Relaxed structures: Pnma SrCaGe(100) on R-3c IrF3(10-11)

1 cell of SrCaGe(100) on 2 of IrF3(10-11), with [010] along [1-210]; the film is strained by +4.2% and −0.7% in the plane and −1.0% along its normal. The learned potential PET-MAD placed the film on the substrate, for up to three pairs of terminations. DFT then relaxed up to 6 Å on each side of the interface, with the rest of the substrate held and the rest of the film rigid, and the same atoms of each slab alone.

The interface (12 Ca, 54 F, 12 Ge, 18 Ir and 12 Sr atoms), relaxed in r2SCAN+rVV10:
108
Lattice="4.8882 0 0 0 9.4981 0 0 0 56" pbc="T T F"
F 1.585 3.015 6.604
F 3.878 5.1 7.474
F 1.504 0.588 7.603
Ir 0.392 2.333 7.849
F 3.298 7.976 8.073
F 1.369 5.311 8.467
F 4.075 1.025 8.805
Ir 4.776 4.269 8.864
Ir 2.485 9.296 9.144
F 3.019 3.437 9.409
F 0.909 8.106 9.454
F 4.14 5.947 10.127
F 1.547 1.188 10.29
F 0.725 3.775 10.668
F 3.307 8.57 10.815
Ir 0.044 7.452 11.149
Ir 2.383 2.749 11.175
F 4.056 1.671 11.502
F 1.687 6.351 11.457
F 3.282 4.252 12.149
F 0.877 8.956 12.201
F 1.655 2.071 12.896
F 4.099 6.82 12.896
Ir 0 0.976 13.191
Ir 2.444 5.725 13.191
F 0.789 4.629 13.486
F 3.234 9.378 13.486
F 4.023 2.477 14.202
F 1.579 7.226 14.202
F 0.789 0.325 14.917
F 3.234 5.074 14.917
Ir 0 3.979 15.212
Ir 2.444 8.728 15.212
F 1.655 2.884 15.507
F 4.099 7.633 15.507
F 3.309 0.732 16.223
F 0.865 5.481 16.223
F 4.099 3.329 16.938
F 1.655 8.078 16.938
Ir 2.444 2.233 17.233
Ir 0 6.982 17.233
F 0.789 1.138 17.528
F 3.234 5.887 17.528
F 1.579 3.735 18.244
F 4.023 8.484 18.244
F 3.234 1.583 18.959
F 0.789 6.332 18.959
Ir 0 0.488 19.254
Ir 2.444 5.237 19.254
F 4.099 4.141 19.549
F 1.655 8.89 19.549
F 3.303 6.759 20.245
F 0.862 1.983 20.285
F 1.667 4.586 20.996
F 4.08 9.342 20.985
Ir 0.005 3.505 21.276
Ir 2.429 8.236 21.269
F 3.236 2.397 21.567
F 0.826 7.075 21.645
F 4.08 5.024 22.305
F 1.613 0.203 22.402
F 0.822 2.837 23.012
F 3.243 7.57 22.984
Ir 2.52 1.771 23.323
Ir 0.035 6.487 23.414
F 4.108 0.763 24.015
F 1.597 5.48 24.098
F 3.334 3.307 24.286
F 0.641 7.997 24.564
F 1.815 1.126 25.112
F 3.999 6.054 25.155
Sr 2.895 8.407 25.274
Ca 0.023 2.375 25.556
Ir 1.989 4.55 26.107
Ca 4.535 5.735 27.333
Ge 4.579 8.834 27.988
Ge 2.03 3.671 28.142
Sr 4.528 1.889 29.707
Sr 2.114 7.975 29.876
Ca 2.098 4.33 31.075
Ge 4.547 6.032 31.708
Ge 2.103 1.283 31.925
Ca 4.545 9.084 32.631
Sr 4.546 3.287 33.649
Sr 2.105 6.708 33.987
Ca 2.103 0.915 35.005
Ge 4.547 8.714 35.707
Ge 2.104 3.964 35.931
Ca 4.55 5.663 36.636
Sr 4.548 1.961 37.655
Sr 2.101 8.038 37.99
Ca 2.103 4.333 39.01
Ge 4.547 6.032 39.717
Ge 2.103 1.283 39.934
Ca 4.545 9.084 40.64
Sr 4.546 3.287 41.658
Sr 2.105 6.708 41.996
Ca 2.103 0.915 43.014
Ge 4.547 8.714 43.716
Ge 2.104 3.964 43.94
Ca 4.551 5.682 44.582
Sr 4.548 1.995 45.647
Sr 2.103 8.06 46.026
Ca 2.107 4.518 46.982
Ge 4.552 6.077 47.587
Ge 2.099 1.38 48.127
Ca 4.54 8.892 48.697
Sr 4.544 3.224 49.356

The strained slab of Pnma SrCaGe(100) alone (12 Ca, 12 Ge and 12 Sr atoms), relaxed in r2SCAN+rVV10:
36
Lattice="4.8882 0 0 0 9.4981 0 0 0 38.4" pbc="T T F"
Sr 2.049 6.77 7.645
Ca 2.049 1.099 8.26
Ge 4.493 8.593 8.912
Ge 2.052 3.901 9.414
Ca 4.496 5.458 10.005
Sr 4.495 1.891 10.957
Sr 2.052 7.975 11.369
Ca 2.053 4.273 12.407
Ge 4.498 6.001 13.087
Ge 2.053 1.253 13.304
Ca 4.495 9.053 14.009
Sr 4.497 3.257 15.028
Sr 2.056 6.678 15.366
Ca 2.054 0.885 16.384
Ge 4.497 8.684 17.085
Ge 2.054 3.934 17.309
Ca 4.5 5.633 18.015
Sr 4.498 1.93 19.034
Sr 2.051 8.008 19.369
Ca 2.053 4.303 20.389
Ge 4.498 6.001 21.096
Ge 2.053 1.253 21.313
Ca 4.495 9.053 22.018
Sr 4.497 3.257 23.037
Sr 2.056 6.678 23.375
Ca 2.054 0.885 24.393
Ge 4.497 8.684 25.094
Ge 2.054 3.934 25.318
Ca 4.501 5.652 25.96
Sr 4.498 1.965 27.026
Sr 2.054 8.03 27.404
Ca 2.057 4.487 28.361
Ge 4.502 6.047 28.966
Ge 2.049 1.35 29.506
Ca 4.49 8.862 30.076
Sr 4.494 3.194 30.734
